Relaxed structures from a DFT study of Ti at the coincidence interface of Cu(111) with Si-terminated 3C-SiC(111)

They can include metastable forms and reference structures, such as a clean host or a free molecule. Learned potentials proposed many of the starting structures, and made any amorphous part.

A periodic cell (C36Cu90Si36Ti), relaxed in r2SCAN with the first 31 atoms held:
163
Lattice="8.8487 2.1895 0 -6.3205 6.5684 0 0 0 24.6907" pbc="T T T"
Si -6.311 6.565 21.035
Si -2.102 2.193 21.056
Si 0.854 2.906 21.062
Si 3.801 3.646 21.059
Si -4.214 4.379 21.062
Si -1.255 5.106 21.078
Si 1.691 5.828 21.056
Si -3.354 7.295 21.056
Si -0.404 8.031 21.062
C 4.23 1.941 21.624
C 2.111 4.128 21.624
C 5.064 4.869 21.624
C 1.278 1.195 21.674
C 7.186 2.686 21.674
C -0.829 3.401 21.689
C -2.945 5.589 21.689
C 0.008 6.327 21.689
C 2.941 7.057 21.674
Cu 1.317 2.078 23.549
Cu -1.25 2.238 23.498
Cu 6.401 2.279 23.549
Cu -0.014 4.308 23.487
Cu -2.566 4.429 23.487
Cu -3.741 6.535 23.498
Cu 1.226 6.544 23.498
Cu -6.311 6.565 23.499
Cu -1.185 6.579 23.487
Cu 3.686 6.581 23.549
Cu 3.895 2.175 23.578
Cu 2.481 4.3 23.578
Cu 5.029 4.463 23.578
Cu -0.006 1.432 0.898
Cu 2.558 1.439 0.907
Cu 5.099 1.438 0.901
Cu -1.274 3.631 0.873
Cu 1.257 3.598 0.9
Cu 3.803 3.63 0.917
Cu 6.32 3.644 0.909
Cu -5.042 5.835 0.9
Cu -2.503 5.837 0.873
Cu 0.02 5.794 0.875
Cu 2.53 5.8 0.906
Cu 5.051 5.845 0.9
Cu 1.288 7.994 0.897
Cu -1.251 5.072 2.94
Cu 1.282 0.692 2.963
Cu -2.514 2.889 2.954
Cu 0.007 2.875 2.957
Cu 2.544 2.876 2.97
Cu 5.076 2.879 2.97
Cu 7.599 2.878 2.96
Cu -3.773 5.077 2.951
Cu 1.277 5.06 2.957
Cu 3.806 5.074 2.971
Cu -2.501 7.261 2.958
Cu 0.027 7.251 2.955
Cu 2.546 7.259 2.96
Cu -1.247 2.135 5.019
Cu 1.284 2.129 5.019
Cu 3.817 2.131 5.022
Cu 6.343 2.131 5.019
Cu -2.508 4.325 5.019
Cu 0.012 4.318 5.012
Cu 2.547 4.313 5.02
Cu 5.08 4.328 5.011
Cu -3.764 6.505 5.009
Cu -1.24 6.51 5.023
Cu 1.285 6.499 5.017
Cu 3.811 6.51 5.02
Cu 2.551 8.698 5.013
Cu 0.026 1.381 7.065
Cu 2.562 1.376 7.08
Cu 5.085 1.391 7.089
Cu -1.249 3.573 7.089
Cu 1.284 3.559 7.089
Cu 3.825 3.573 7.09
Cu 6.344 3.582 7.071
Cu 2.548 5.74 7.077
Cu -5.03 5.758 7.061
Cu -2.496 5.761 7.09
Cu 0.02 5.753 7.082
Cu 5.075 5.77 7.083
Cu 1.292 7.942 7.055
Cu 1.286 0.609 9.117
Cu -2.55 2.843 9.148
Cu -0.026 2.783 9.147
Cu 7.606 2.811 9.098
Cu -3.752 5.053 9.142
Cu 0.047 7.192 9.128
Cu 2.553 7.188 9.102
Cu 5.123 2.843 9.166
Cu -1.23 4.985 9.174
Cu 1.26 5.002 9.154
Cu 3.806 5.058 9.165
Cu -2.428 7.192 9.163
Ti 2.571 2.811 9.281
Cu 2.523 8.656 11.122
Cu -1.354 2.044 11.182
Cu 6.326 1.996 11.185
Cu 1.355 6.425 11.174
Cu -3.763 6.542 11.191
Cu 3.869 6.511 11.208
Cu 1.176 2.048 11.31
Cu 0.007 4.226 11.264
Cu 5.039 4.246 11.296
Cu -2.518 4.288 11.28
Cu -1.198 6.406 11.261
Cu 2.534 4.294 11.428
Cu 3.85 2.053 11.464
Si 0.003 0.024 13.439
Si -2.099 2.194 13.44
Si -4.188 4.397 13.445
Si -1.253 5.122 13.429
Si 1.712 5.874 13.447
Si -0.416 8.017 13.441
Si 2.937 0.733 13.469
Si 0.834 2.967 13.485
Si 3.813 3.67 13.498
C 1.264 1.247 14.108
C 4.216 1.952 14.102
C 7.163 2.68 14.104
C -0.851 3.424 14.122
C 2.12 4.162 14.115
C 5.074 4.884 14.12
C -2.933 5.61 14.118
C 0.015 6.328 14.113
C 2.974 7.084 14.11
Si 1.269 1.234 16.007
Si 4.219 1.954 16.015
Si 7.169 2.681 15.996
Si -0.84 3.417 16.013
Si 2.118 4.152 16.02
Si 5.067 4.876 16.017
Si -2.939 5.607 16.011
Si 0.012 6.332 16.004
Si 2.964 7.071 16
C -0.418 1.711 16.628
C 2.535 2.444 16.634
C 5.486 3.169 16.631
C -2.522 3.905 16.644
C 0.429 4.63 16.639
C 3.381 5.367 16.635
C -4.625 6.098 16.629
C -1.673 6.821 16.637
C 1.275 7.549 16.627
Si -0.414 1.707 18.522
Si 2.538 2.436 18.533
Si 5.487 3.167 18.531
Si -2.522 3.9 18.539
Si 0.429 4.623 18.537
Si 3.378 5.358 18.532
Si -4.625 6.088 18.523
Si -1.672 6.817 18.537
Si 1.273 7.545 18.52
C 0.008 0.003 19.142
C 3.801 3.654 19.145
C 5.916 1.465 19.154
C -2.094 2.195 19.151
C 0.848 2.915 19.154
C -4.21 4.39 19.155
C -1.255 5.112 19.169
C 1.69 5.846 19.152
C -3.362 7.297 19.152

A periodic cell (C36Cu90Si36Ti), relaxed in r2SCAN with the first 31 atoms held:
163
Lattice="8.8487 2.1895 0 -6.3205 6.5684 0 0 0 24.6907" pbc="T T T"
Si -6.311 6.565 21.035
Si -2.102 2.193 21.056
Si 0.854 2.906 21.062
Si 3.801 3.646 21.059
Si -4.214 4.379 21.062
Si -1.255 5.106 21.078
Si 1.691 5.828 21.056
Si -3.354 7.295 21.056
Si -0.404 8.031 21.062
C 4.23 1.941 21.624
C 2.111 4.128 21.624
C 5.064 4.869 21.624
C 1.278 1.195 21.674
C 7.186 2.686 21.674
C -0.829 3.401 21.689
C -2.945 5.589 21.689
C 0.008 6.327 21.689
C 2.941 7.057 21.674
Cu 1.317 2.078 23.549
Cu -1.25 2.238 23.498
Cu 6.401 2.279 23.549
Cu -0.014 4.308 23.487
Cu -2.566 4.429 23.487
Cu -3.741 6.535 23.498
Cu 1.226 6.544 23.498
Cu -6.311 6.565 23.499
Cu -1.185 6.579 23.487
Cu 3.686 6.581 23.549
Cu 3.895 2.175 23.578
Cu 2.481 4.3 23.578
Cu 5.029 4.463 23.578
Cu -0.011 1.454 0.893
Cu 2.558 1.46 0.909
Cu 5.099 1.456 0.9
Cu -1.279 3.65 0.874
Cu 1.255 3.619 0.9
Cu 3.802 3.647 0.921
Cu 6.318 3.663 0.908
Cu 0.019 5.813 0.873
Cu 2.53 5.819 0.908
Cu -5.039 5.856 0.892
Cu -2.503 5.856 0.874
Cu 5.05 5.866 0.901
Cu 1.287 8.01 0.893
Cu -1.25 5.107 2.941
Cu 1.271 0.738 2.951
Cu -2.524 2.924 2.957
Cu 0 2.914 2.955
Cu 2.541 2.915 2.975
Cu 5.074 2.918 2.974
Cu 7.595 2.908 2.95
Cu -3.775 5.121 2.953
Cu 1.278 5.097 2.957
Cu 3.804 5.111 2.974
Cu -2.504 7.301 2.956
Cu 0.025 7.288 2.954
Cu 2.554 7.3 2.951
Cu -1.26 2.173 4.996
Cu 1.273 2.191 5.023
Cu 3.813 2.189 5.031
Cu 6.338 2.179 5.022
Cu -2.514 4.38 5.011
Cu 0.016 4.373 5.012
Cu 2.546 4.37 5.031
Cu 5.068 4.377 5.031
Cu -6.303 6.567 5.01
Cu -3.781 6.584 4.996
Cu -1.241 6.567 5.011
Cu 1.301 6.562 4.997
Cu 3.816 6.57 5.021
Cu 0.006 1.451 7.059
Cu 2.547 1.472 7.08
Cu 5.084 1.451 7.098
Cu -1.254 3.626 7.055
Cu 1.275 3.641 7.099
Cu 3.812 3.644 7.113
Cu 6.325 3.637 7.08
Cu -5.035 5.847 7.058
Cu 0.042 5.837 7.055
Cu 2.562 5.826 7.079
Cu 5.077 5.843 7.098
Cu -2.52 5.852 7.054
Cu 1.294 8.016 7.059
Cu 1.289 0.724 9.11
Cu 0.032 2.882 9.147
Cu 7.603 2.921 9.11
Cu -3.805 5.112 9.145
Cu 0.043 7.32 9.146
Cu 2.545 7.289 9.109
Cu -2.538 2.884 9.156
Cu 2.549 2.929 9.19
Cu 5.064 2.906 9.189
Ti -1.244 5.104 9.168
Cu 1.326 5.093 9.156
Cu 3.826 5.097 9.189
Cu -2.519 7.335 9.155
Cu -6.302 6.564 11.126
Cu 6.341 2.136 11.223
Cu -1.31 2.164 11.187
Cu 1.241 2.208 11.223
Cu 1.336 6.518 11.184
Cu -3.758 6.633 11.184
Cu 3.856 6.59 11.22
Cu 0.021 4.338 11.296
Cu -2.539 4.395 11.295
Cu -1.211 6.583 11.294
Cu 3.8 2.194 11.366
Cu 2.563 4.381 11.363
Cu 5.076 4.36 11.365
Si 2.942 0.739 13.448
Si 6.749 4.356 13.448
Si 1.713 5.844 13.447
Si 0.848 2.936 13.452
Si 3.801 3.647 13.488
Si -4.187 4.37 13.453
Si -1.255 5.106 13.455
Si -6.312 6.566 13.451
Si -0.427 8.012 13.453
C 1.263 1.225 14.112
C 4.214 1.94 14.125
C 7.167 2.659 14.112
C -0.844 3.403 14.108
C 2.117 4.141 14.125
C 5.072 4.857 14.125
C -2.936 5.601 14.107
C 0.014 6.313 14.107
C 2.973 7.055 14.112
Si 1.269 1.219 16.002
Si 4.217 1.944 16.019
Si 7.169 2.667 16.003
Si -0.838 3.403 16.009
Si 2.119 4.137 16.019
Si 5.067 4.858 16.019
Si -2.939 5.596 16.008
Si 0.011 6.319 16.008
Si 2.965 7.053 16.002
C -0.418 1.699 16.628
C 2.533 2.431 16.64
C 5.488 3.156 16.64
C -2.521 3.893 16.638
C 0.428 4.617 16.638
C 3.382 5.352 16.64
C -4.625 6.084 16.628
C -1.673 6.808 16.638
C 1.276 7.535 16.628
Si -0.414 1.7 18.522
Si 2.537 2.429 18.534
Si 5.488 3.16 18.534
Si -2.521 3.893 18.537
Si 0.428 4.616 18.537
Si 3.379 5.35 18.534
Si -4.625 6.08 18.521
Si -1.673 6.809 18.537
Si 1.273 7.537 18.522
C 3.801 3.646 19.148
C -6.312 6.565 19.142
C -2.093 2.189 19.153
C 0.848 2.909 19.156
C -4.209 4.383 19.156
C -1.255 5.106 19.17
C 1.69 5.838 19.153
C -3.362 7.29 19.153
C -0.405 8.025 19.156

A periodic cell (C36Cu90Si36Ti), relaxed in r2SCAN with the first 31 atoms held:
163
Lattice="8.8487 2.1895 0 -6.3205 6.5684 0 0 0 24.6907" pbc="T T T"
Si -6.311 6.565 21.035
Si -2.102 2.193 21.056
Si 0.854 2.906 21.062
Si 3.801 3.646 21.059
Si -4.214 4.379 21.062
Si -1.255 5.106 21.078
Si 1.691 5.828 21.056
Si -3.354 7.295 21.056
Si -0.404 8.031 21.062
C 4.23 1.941 21.624
C 2.111 4.128 21.624
C 5.064 4.869 21.624
C 1.278 1.195 21.674
C 7.186 2.686 21.674
C -0.829 3.401 21.689
C -2.945 5.589 21.689
C 0.008 6.327 21.689
C 2.941 7.057 21.674
Cu 1.317 2.078 23.549
Cu -1.25 2.238 23.498
Cu 6.401 2.279 23.549
Cu -0.014 4.308 23.487
Cu -2.566 4.429 23.487
Cu -3.741 6.535 23.498
Cu 1.226 6.544 23.498
Cu -6.311 6.565 23.499
Cu -1.185 6.579 23.487
Cu 3.686 6.581 23.549
Cu 3.895 2.175 23.578
Cu 2.481 4.3 23.578
Cu 5.029 4.463 23.578
Cu 0.003 1.453 0.898
Cu 2.568 1.459 0.906
Cu 5.111 1.457 0.902
Cu 1.268 3.618 0.901
Cu 3.814 3.648 0.918
Cu -1.267 3.652 0.874
Cu 6.332 3.664 0.906
Cu 0.029 5.814 0.873
Cu 2.539 5.816 0.902
Cu -5.033 5.857 0.893
Cu -2.492 5.857 0.876
Cu 5.065 5.869 0.895
Cu 1.297 8.014 0.899
Cu -3.759 5.128 2.948
Cu -1.229 5.111 2.945
Cu 2.566 7.291 2.949
Cu 1.3 0.733 2.959
Cu -2.498 2.929 2.956
Cu 0.024 2.916 2.954
Cu 2.566 2.916 2.969
Cu 5.097 2.919 2.971
Cu 7.617 2.917 2.959
Cu 1.298 5.099 2.957
Cu 3.835 5.116 2.96
Cu -2.48 7.301 2.961
Cu 0.046 7.29 2.958
Cu -1.225 2.191 5.01
Cu 1.313 2.188 5.009
Cu 3.85 2.191 5.029
Cu 6.373 2.184 5.024
Cu -2.491 4.394 5.004
Cu 0.047 4.377 5.014
Cu 2.594 4.377 5.001
Cu 5.106 4.383 5.023
Cu -6.273 6.553 4.993
Cu -3.737 6.579 5.02
Cu -1.208 6.568 5.031
Cu 1.316 6.554 5.02
Cu 3.842 6.571 5.014
Cu 0.055 1.441 7.032
Cu 2.594 1.473 7.088
Cu 5.13 1.464 7.102
Cu 1.35 3.648 7.054
Cu 3.869 3.649 7.101
Cu -1.224 3.661 7.063
Cu 6.38 3.656 7.084
Cu -4.99 5.839 7.056
Cu 0.068 5.818 7.102
Cu 2.601 5.824 7.074
Cu 5.109 5.847 7.081
Cu -2.464 5.855 7.091
Cu 1.328 8.007 7.061
Cu 1.375 0.714 9.111
Cu 7.64 2.873 9.101
Cu -3.706 5.11 9.137
Cu 2.626 7.301 9.103
Cu -2.51 2.916 9.152
Ti 0.079 2.904 9.157
Cu 2.652 2.931 9.186
Cu 5.149 2.924 9.19
Cu -1.219 5.129 9.18
Cu 1.35 5.121 9.164
Cu 3.85 5.11 9.171
Cu -2.434 7.329 9.166
Cu 0.079 7.272 9.155
Cu -6.262 6.579 11.116
Cu -1.298 2.133 11.204
Cu 6.379 2.121 11.233
Cu 1.402 6.543 11.195
Cu -3.709 6.625 11.183
Cu 3.926 6.605 11.2
Cu 1.32 2.182 11.265
Cu -2.444 4.401 11.266
Cu 0.069 4.385 11.303
Cu 2.614 4.385 11.324
Cu -1.171 6.555 11.289
Cu 3.857 2.189 11.367
Cu 5.116 4.373 11.363
Si 2.937 0.737 13.444
Si -1.269 5.111 13.44
Si 1.692 5.839 13.45
Si 2.52 8.742 13.441
Si 0.824 2.939 13.481
Si 3.793 3.65 13.468
Si -4.189 4.375 13.454
Si 6.732 4.354 13.451
Si -0.43 8.001 13.467
C 1.248 1.222 14.097
C 4.21 1.941 14.115
C 7.158 2.654 14.116
C -0.861 3.403 14.112
C 2.104 4.136 14.118
C 5.057 4.861 14.124
C -2.948 5.606 14.116
C 0.003 6.311 14.127
C 2.963 7.048 14.107
Si 1.259 1.218 16
Si 4.214 1.943 16.015
Si 7.162 2.663 16.005
Si -0.848 3.403 16.01
Si 2.109 4.135 16.019
Si 5.058 4.86 16.016
Si -2.947 5.598 16.008
Si 0.003 6.319 16.015
Si 2.956 7.05 16.001
C -0.425 1.698 16.627
C 2.527 2.428 16.633
C 5.481 3.157 16.638
C -2.529 3.894 16.639
C 0.42 4.614 16.641
C 3.373 5.35 16.639
C -4.634 6.084 16.626
C -1.681 6.809 16.642
C 1.271 7.534 16.634
Si -0.418 1.7 18.522
Si 2.533 2.427 18.532
Si 5.483 3.16 18.533
Si -2.526 3.893 18.537
Si 0.424 4.614 18.538
Si 3.374 5.348 18.533
Si -4.63 6.08 18.521
Si -1.678 6.809 18.538
Si 1.27 7.536 18.524
C 3.797 3.645 19.146
C -6.315 6.565 19.144
C -2.097 2.189 19.152
C 0.845 2.907 19.155
C -4.214 4.382 19.154
C -1.259 5.106 19.171
C 1.686 5.837 19.154
C -3.367 7.29 19.153
C -0.408 8.026 19.156

A slab (C36Cu91Si36Ti, net moment 0.9 μB), relaxed in r2SCAN with the first 31 atoms held:
164
Lattice="8.8487 2.1895 0 -6.3205 6.5684 0 0 0 35.41" pbc="T T F"
Si -2.102 2.193 14.074
Si 0.854 2.906 14.081
Si 3.801 3.646 14.077
Si -4.214 4.379 14.081
Si -1.255 5.105 14.096
Si 1.691 5.828 14.074
Si -6.311 6.565 14.053
Si -3.354 7.295 14.074
Si -0.404 8.031 14.081
C 4.23 1.941 14.643
C 2.111 4.127 14.643
C 5.064 4.869 14.643
C 1.278 1.195 14.693
C 7.186 2.686 14.693
C -0.829 3.401 14.708
C -2.944 5.589 14.708
C 0.008 6.327 14.708
C 2.941 7.057 14.693
Cu -1.25 2.238 16.516
Cu -0.014 4.308 16.505
Cu -2.566 4.429 16.505
Cu -3.741 6.535 16.516
Cu 1.226 6.544 16.516
Cu -6.311 6.565 16.517
Cu -1.185 6.579 16.505
Cu 1.317 2.078 16.568
Cu 3.895 2.175 16.596
Cu 6.401 2.278 16.568
Cu 2.481 4.3 16.596
Cu 5.029 4.463 16.596
Cu 3.686 6.581 16.568
Ti -0.835 3.428 4.727
Si 0.005 0.014 6.505
Si 0.858 2.914 6.465
Si 3.798 3.651 6.534
Si -4.178 4.368 6.502
Si 6.746 4.368 6.468
Si -1.258 5.109 6.459
Si 1.671 5.815 6.499
Si -3.362 7.287 6.542
Si -0.408 8.016 6.532
C 1.277 1.213 7.118
C 4.223 1.943 7.12
C 7.169 2.668 7.118
C -0.834 3.396 7.147
C 2.115 4.128 7.127
C 5.066 4.857 7.124
C -2.937 5.593 7.132
C 0.002 6.319 7.131
C 2.959 7.046 7.066
Si 1.272 1.213 9.021
Si 4.224 1.943 9.036
Si 7.174 2.673 9.02
Si -0.835 3.405 9.007
Si 2.113 4.131 9.028
Si 5.067 4.863 9.027
Si -2.939 5.591 9.03
Si 0.008 6.319 9.028
Si 2.959 7.05 9.003
C -0.413 1.701 9.64
C 2.536 2.427 9.648
C 5.49 3.16 9.648
C 3.379 5.351 9.64
C -4.63 6.076 9.636
C 1.277 7.537 9.636
C -2.518 3.89 9.652
C 0.427 4.617 9.653
C -1.675 6.808 9.655
Si -0.412 1.701 11.537
Si 2.537 2.428 11.549
Si 5.489 3.161 11.549
Si 3.377 5.351 11.545
Si -4.628 6.076 11.537
Si 1.275 7.537 11.537
Si -2.52 3.891 11.552
Si 0.429 4.616 11.552
Si -1.673 6.808 11.556
C -2.092 2.188 12.167
C 0.849 2.909 12.17
C 3.801 3.647 12.158
C -4.21 4.381 12.169
C -1.255 5.105 12.186
C 1.69 5.839 12.166
C -6.312 6.566 12.158
C -3.364 7.288 12.166
C -0.404 8.026 12.169
Cu -0.008 1.45 18.612
Cu 2.555 1.457 18.62
Cu 5.098 1.454 18.613
Cu -1.278 3.648 18.587
Cu 1.257 3.617 18.613
Cu 3.802 3.644 18.629
Cu 6.32 3.659 18.621
Cu 0.018 5.813 18.587
Cu 2.531 5.817 18.621
Cu -5.043 5.852 18.612
Cu -2.505 5.853 18.586
Cu 5.051 5.862 18.614
Cu 1.288 8.011 18.612
Cu 1.27 0.724 20.68
Cu -2.525 2.917 20.675
Cu -0.004 2.907 20.672
Cu 2.533 2.909 20.686
Cu 5.068 2.908 20.688
Cu 7.592 2.908 20.681
Cu -3.783 5.112 20.673
Cu -1.257 5.101 20.66
Cu 1.268 5.093 20.674
Cu 3.8 5.103 20.688
Cu -2.513 7.291 20.674
Cu 0.017 7.282 20.672
Cu 2.539 7.289 20.681
Cu -1.264 2.177 22.739
Cu 1.263 2.176 22.741
Cu 3.796 2.176 22.74
Cu 6.327 2.173 22.741
Cu -2.525 4.369 22.735
Cu -0.001 4.364 22.735
Cu 2.53 4.367 22.74
Cu 5.061 4.367 22.74
Cu -3.786 6.558 22.739
Cu -1.258 6.554 22.735
Cu 1.269 6.552 22.739
Cu 3.798 6.559 22.741
Cu 2.532 8.744 22.744
Cu -0.002 1.448 24.804
Cu 2.527 1.448 24.803
Cu 5.056 1.447 24.805
Cu -1.266 3.637 24.802
Cu 1.263 3.637 24.804
Cu 3.792 3.637 24.803
Cu 6.319 3.635 24.804
Cu -5.055 5.828 24.805
Cu -2.527 5.827 24.803
Cu 0 5.825 24.804
Cu 2.529 5.827 24.805
Cu 5.056 5.827 24.804
Cu 1.264 8.014 24.806
Cu 1.259 0.712 26.86
Cu -2.532 2.9 26.861
Cu -0.005 2.901 26.86
Cu 2.525 2.9 26.861
Cu 5.052 2.9 26.862
Cu 7.579 2.899 26.861
Cu -3.795 5.09 26.86
Cu -1.268 5.089 26.861
Cu 1.261 5.089 26.862
Cu 3.789 5.089 26.862
Cu -2.532 7.278 26.861
Cu -0.004 7.277 26.862
Cu 2.527 7.279 26.861
Cu -1.268 2.168 28.902
Cu 1.259 2.17 28.902
Cu 3.788 2.168 28.903
Cu 6.316 2.167 28.903
Cu -2.532 4.358 28.903
Cu -0.003 4.359 28.903
Cu 2.525 4.359 28.904
Cu 5.053 4.357 28.904
Cu -3.797 6.548 28.901
Cu -1.268 6.547 28.904
Cu 1.261 6.548 28.904
Cu 3.789 6.547 28.903
Cu 2.523 8.737 28.902

A slab (C36Cu90Si36Ti, net moment 6.5 μB), relaxed in r2SCAN with the first 31 atoms held:
163
Lattice="8.8487 2.1895 0 -6.3205 6.5684 0 0 0 35.41" pbc="T T F"
Si -2.102 2.193 14.074
Si 0.854 2.906 14.081
Si 3.801 3.646 14.077
Si -4.214 4.379 14.081
Si -1.255 5.105 14.096
Si 1.691 5.828 14.074
Si -6.311 6.565 14.053
Si -3.354 7.295 14.074
Si -0.404 8.031 14.081
C 4.23 1.941 14.643
C 2.111 4.127 14.643
C 5.064 4.869 14.643
C 1.278 1.195 14.693
C 7.186 2.686 14.693
C -0.829 3.401 14.708
C -2.944 5.589 14.708
C 0.008 6.327 14.708
C 2.941 7.057 14.693
Cu -1.25 2.238 16.516
Cu -0.014 4.308 16.505
Cu -2.566 4.429 16.505
Cu -3.741 6.535 16.516
Cu 1.226 6.544 16.516
Cu -6.311 6.565 16.517
Cu -1.185 6.579 16.505
Cu 1.317 2.078 16.568
Cu 3.895 2.175 16.596
Cu 6.401 2.278 16.568
Cu 2.481 4.3 16.596
Cu 5.029 4.463 16.596
Cu 3.686 6.581 16.568
Si -2.098 2.188 6.506
Si 0.852 2.918 6.506
Si 3.802 3.646 6.503
Si -4.202 4.375 6.506
Si -1.254 5.106 6.501
Si 1.694 5.833 6.506
Si -6.311 6.565 6.502
Si -3.359 7.295 6.505
Si -0.413 8.023 6.505
C 1.274 1.214 7.109
C 4.224 1.943 7.118
C 7.172 2.673 7.109
C -0.834 3.403 7.114
C 2.116 4.132 7.118
C 5.066 4.863 7.118
C -2.939 5.593 7.114
C 0.009 6.321 7.114
C 2.959 7.052 7.109
Si 1.274 1.214 9.018
Si 4.224 1.943 9.024
Si 7.172 2.673 9.018
Si -0.834 3.403 9.023
Si 2.116 4.132 9.024
Si 5.065 4.863 9.024
Si -2.939 5.593 9.023
Si 0.009 6.321 9.023
Si 2.959 7.051 9.018
C -0.412 1.699 9.636
C 2.537 2.428 9.643
C 5.489 3.16 9.643
C -2.519 3.891 9.647
C 0.429 4.618 9.647
C 3.379 5.351 9.643
C -4.626 6.079 9.636
C -1.674 6.808 9.647
C 1.274 7.539 9.636
Si -0.412 1.701 11.539
Si 2.538 2.428 11.547
Si 5.488 3.161 11.547
Si 3.378 5.349 11.547
Si -4.625 6.078 11.539
Si 1.273 7.538 11.538
Si -2.52 3.892 11.553
Si 0.429 4.616 11.553
Si -1.673 6.809 11.553
C -2.092 2.188 12.164
C 0.85 2.909 12.166
C 3.801 3.646 12.157
C -4.209 4.381 12.166
C -1.255 5.106 12.182
C 1.69 5.839 12.164
C -6.311 6.565 12.155
C -3.363 7.289 12.164
C -0.405 8.027 12.166
Cu -0.008 1.449 18.613
Cu 2.554 1.457 18.62
Cu 5.097 1.454 18.613
Cu -1.28 3.649 18.586
Cu 1.256 3.617 18.613
Cu 3.8 3.644 18.631
Cu 6.32 3.659 18.621
Cu 0.017 5.811 18.586
Cu 2.528 5.813 18.618
Cu -5.045 5.853 18.609
Cu -2.505 5.853 18.588
Cu 5.053 5.863 18.611
Cu 1.286 8.011 18.615
Cu 1.269 0.724 20.682
Cu -2.524 2.916 20.676
Cu -0.005 2.906 20.671
Cu 2.532 2.91 20.688
Cu 5.067 2.907 20.689
Cu 7.59 2.907 20.683
Cu -3.788 5.115 20.668
Cu -1.258 5.101 20.661
Cu 1.266 5.093 20.675
Cu 3.804 5.106 20.683
Cu -2.512 7.291 20.676
Cu 0.015 7.283 20.674
Cu 2.538 7.283 20.676
Cu -1.265 2.177 22.74
Cu 1.261 2.177 22.742
Cu 3.795 2.177 22.745
Cu 6.325 2.173 22.745
Cu -2.533 4.374 22.725
Cu -0.002 4.363 22.736
Cu 2.537 4.371 22.73
Cu 5.063 4.367 22.742
Cu 1.266 6.548 22.742
Cu -3.788 6.561 22.742
Cu -1.259 6.553 22.74
Cu 3.797 6.559 22.742
Cu 2.531 8.735 22.733
Cu -0.005 1.438 24.803
Cu 5.056 1.447 24.808
Cu 2.52 1.453 24.814
Cu -1.273 3.643 24.801
Cu 1.272 3.64 24.802
Cu 3.798 3.639 24.804
Cu 6.327 3.639 24.813
Cu -5.054 5.827 24.804
Cu -2.531 5.832 24.804
Cu 0.001 5.816 24.814
Cu 2.53 5.828 24.803
Cu 5.055 5.828 24.803
Cu 1.262 8.007 24.805
Cu 1.297 0.699 26.879
Cu -2.566 2.881 26.879
Cu 2.559 2.917 26.882
Cu 5.068 2.899 26.867
Cu 7.574 2.868 26.879
Cu -3.786 5.077 26.86
Cu -1.294 5.117 26.88
Cu 1.26 5.134 26.88
Cu 3.772 5.096 26.861
Cu -2.536 7.299 26.865
Cu -0.015 7.271 26.865
Cu 2.539 7.298 26.86
Ti -0.005 2.906 26.991
Cu 3.802 2.168 28.921
Cu 6.306 2.165 28.919
Cu -2.523 4.357 28.911
Cu 2.518 4.36 28.913
Cu 5.035 4.357 28.912
Cu -3.782 6.54 28.909
Cu -1.269 6.566 28.919
Cu 1.267 6.572 28.91
Cu 3.791 6.553 28.903
Cu 2.525 8.75 28.91
Cu -1.284 2.165 29.04
Cu 1.276 2.163 29.039
Cu 0 4.384 29.039
